Relaxed structures: I4/mmm In(001) on P6/mmm NbB2(11-20)

5 cells of In(001) on 3 of NbB2(11-20), with [100] along [0001]; the film is strained by +0.4% and −2.6% in the plane and +2.8% along its normal. The learned potential PET-MAD placed the film on the substrate, for up to three pairs of terminations. DFT then relaxed up to 6 Å on each side of the interface, with the rest of the substrate held and the rest of the film rigid, and the same atoms of each slab alone.

The interface (B48In25Nb24), relaxed in r2SCAN+rVV10:
97
Lattice="3.3196 0 0 0 16.0989 0 0 0 35.84" pbc="T T F"
B 1.659 0.867 6.588
Nb 3.317 2.679 6.649
B 1.659 4.494 6.587
B 1.659 6.233 6.588
Nb 3.317 8.046 6.649
B 1.659 9.861 6.587
B 1.659 11.6 6.588
Nb 3.317 13.412 6.649
B 1.659 15.227 6.587
Nb 0.001 -0.001 8.082
B 1.658 1.786 8.107
B 1.659 3.578 8.107
Nb 0.001 5.365 8.082
B 1.658 7.152 8.107
B 1.659 8.944 8.107
Nb 0.001 10.732 8.082
B 1.658 12.518 8.107
B 1.659 14.311 8.107
B 1.658 0.892 9.667
Nb 0 2.683 9.665
B 1.659 4.473 9.666
B 1.658 6.258 9.667
Nb 0 8.05 9.665
B 1.659 9.839 9.666
B 1.658 11.624 9.667
Nb 0 13.416 9.665
B 1.659 15.205 9.666
Nb 0 0 11.207
B 1.66 1.789 11.207
B 1.66 3.578 11.207
Nb 0 5.366 11.207
B 1.66 7.155 11.207
B 1.66 8.944 11.207
Nb 0 10.733 11.207
B 1.66 12.521 11.207
B 1.66 14.31 11.207
B 1.659 0.898 12.759
Nb 3.319 2.686 12.785
B 1.659 4.47 12.766
B 1.659 6.26 12.766
Nb 3.318 8.045 12.785
B 1.659 9.833 12.759
B 1.659 11.626 12.755
Nb 3.319 13.415 12.779
B 1.658 15.204 12.754
Nb 3.318 0 14.312
B 1.658 1.784 14.314
B 1.659 3.58 14.322
Nb 3.318 5.363 14.334
B 1.658 7.149 14.32
B 1.657 8.946 14.312
Nb 3.318 10.729 14.316
B 1.658 12.515 14.301
B 1.658 14.313 14.3
Nb 3.318 13.412 15.814
B 1.658 0.88 15.882
Nb 3.316 2.675 15.86
B 1.657 4.473 15.906
B 1.659 6.251 15.903
Nb 3.317 8.053 15.859
B 1.659 9.85 15.881
B 1.659 11.624 15.869
B 1.657 15.205 15.867
Nb 3.318 16.061 17.35
B 1.652 1.811 17.392
B 1.661 3.515 17.385
Nb 3.312 5.36 17.409
B 1.653 7.212 17.375
B 1.658 8.914 17.378
Nb 3.319 10.767 17.352
B 1.658 12.552 17.384
B 1.656 14.274 17.376
In 3.315 13.469 19.198
In 1.639 0.72 19.73
In 2.221 3.764 19.737
In 1.565 6.766 19.722
In 1.681 9.838 19.703
In 0.112 11.745 21.853
In 1.726 14.785 22.198
In 1.542 2.049 22.39
In 1.508 5.265 22.4
In 1.53 8.508 22.386
In 3.176 0.422 24.733
In 3.176 3.642 24.733
In 3.176 6.862 24.733
In 3.176 10.082 24.733
In 3.176 13.301 24.733
In 1.516 2.023 27.116
In 1.516 5.243 27.116
In 1.516 8.463 27.116
In 1.516 11.683 27.116
In 1.516 14.902 27.116
In 3.176 0.418 29.514
In 3.176 3.637 29.514
In 3.176 6.857 29.514
In 3.176 10.077 29.514
In 3.176 13.297 29.514

The strained slab of I4/mmm In(001) alone (In25), relaxed in r2SCAN+rVV10:
25
Lattice="3.3196 0 0 0 16.0989 0 0 0 23.04" pbc="T T F"
In 2.978 0.363 6.671
In 2.978 3.583 6.671
In 2.978 6.803 6.671
In 2.978 10.023 6.671
In 2.978 13.242 6.671
In 1.319 1.973 9.134
In 1.319 5.193 9.134
In 1.319 8.412 9.134
In 1.319 11.632 9.134
In 1.319 14.852 9.134
In 2.98 0.365 11.52
In 2.98 3.584 11.52
In 2.98 6.804 11.52
In 2.98 10.024 11.52
In 2.98 13.244 11.52
In 1.32 1.966 13.903
In 1.32 5.186 13.903
In 1.32 8.405 13.903
In 1.32 11.625 13.903
In 1.32 14.845 13.903
In 2.98 0.36 16.301
In 2.98 3.58 16.301
In 2.98 6.8 16.301
In 2.98 10.02 16.301
In 2.98 13.239 16.301
